Relaxed structures: ZnSe/Zn0.3125Cd0.1875Mg0.5Se on CdS(001)

Each layer is strained to the substrate's lattice, and an alloy is one quasirandom cell.

Bulk ZnSe, strained in its (001) plane (ZnSe), relaxed in r2SCAN+rVV10:
{"group": "I-4m2", "cell": {"a": 4.146, "c": 5.376}, "sites": [["Se", "2b", 0, 0, 0.5], ["Zn", "2d", 0, 0.5, 0.75]]}

A superlattice of the two layers (4 Cd, 14 Mg, 48 Se and 30 Zn atoms), relaxed in r2SCAN:
96
Lattice="8.2915 0 0 0 8.2915 0 0 0 33.8166" pbc="T T T"
Zn 0.002 0.012 0.681
Zn 4.148 0.017 0.668
Zn 0.001 4.124 0.672
Zn 4.147 4.133 0.664
Se 2.079 0.012 2.026
Se 6.218 0.004 2.019
Se 2.08 4.136 2.017
Se 6.216 4.142 2.01
Zn 2.079 2.075 3.372
Zn 6.219 2.074 3.362
Zn 2.078 6.22 3.353
Zn 6.219 6.219 3.354
Se 0.001 2.076 4.705
Se 4.151 2.076 4.71
Se 0.003 6.219 4.696
Se 4.148 6.22 4.7
Zn 0.002 0 6.044
Zn 4.149 0 6.045
Zn 0.002 4.15 6.044
Zn 4.149 4.151 6.046
Se 2.076 0.002 7.39
Se 6.221 0.002 7.39
Se 2.076 4.149 7.388
Se 6.221 4.149 7.389
Zn 2.078 2.077 8.732
Zn 6.219 2.077 8.732
Zn 2.078 6.22 8.732
Zn 6.219 6.22 8.731
Se 0.002 2.077 10.071
Se 4.149 2.08 10.082
Se 0.002 6.218 10.069
Se 4.149 6.214 10.08
Zn 0.001 0 11.405
Zn 4.148 0 11.413
Zn 0.001 4.148 11.414
Zn 4.149 4.149 11.437
Se 2.071 8.287 12.743
Se 6.223 8.289 12.748
Se 2.062 4.15 12.77
Se 6.234 4.147 12.776
Zn 2.057 2.058 14.092
Zn 6.238 2.057 14.102
Zn 2.058 6.233 14.105
Zn 6.236 6.232 14.107
Se 4.142 2.074 15.414
Se 4.146 6.215 15.434
Se 0.008 2.015 15.468
Se 0.001 6.268 15.486
Mg 4.136 0.007 16.894
Mg 0.007 4.133 16.92
Mg 4.134 4.137 16.909
Zn 0.011 8.29 16.891
Se 2.009 0.002 18.327
Se 6.284 0.068 18.297
Se 2.071 4.133 18.411
Se 6.215 4.071 18.379
Mg 2.048 6.238 19.842
Mg 2.051 2.04 19.871
Mg 6.243 2.044 19.92
Cd 6.247 6.243 19.867
Se 4.121 2.005 21.361
Se 0.027 2.083 21.429
Se 0.065 6.228 21.437
Se 4.079 6.27 21.367
Zn 0.033 0.008 22.777
Mg 4.095 4.145 22.782
Zn 0.032 4.165 22.787
Zn 4.104 8.273 22.769
Se 6.214 8.288 24.046
Se 6.271 4.145 24.11
Se 2.068 8.239 24.194
Se 2 4.203 24.269
Cd 6.252 2.045 25.689
Mg 2.043 2.051 25.661
Zn 2.042 6.248 25.658
Cd 6.244 6.242 25.692
Se 4.024 6.219 27.123
Se 4.078 2.073 27.172
Se 0.114 6.277 27.206
Se 0.068 2.004 27.259
Mg 4.099 4.154 28.625
Mg 4.104 8.283 28.622
Mg 0.033 4.15 28.653
Zn 0.038 8.272 28.65
Se 6.269 0.041 30.004
Se 6.207 4.097 30.058
Se 2.023 8.281 30.123
Se 2.074 4.14 30.175
Mg 2.063 2.051 31.633
Mg 6.23 2.057 31.593
Mg 2.065 6.221 31.632
Cd 6.233 6.233 31.603
Se 4.159 2.063 33.1
Se 8.28 2.068 33.12
Se 0.044 6.219 33.182
Se 4.106 6.226 33.16
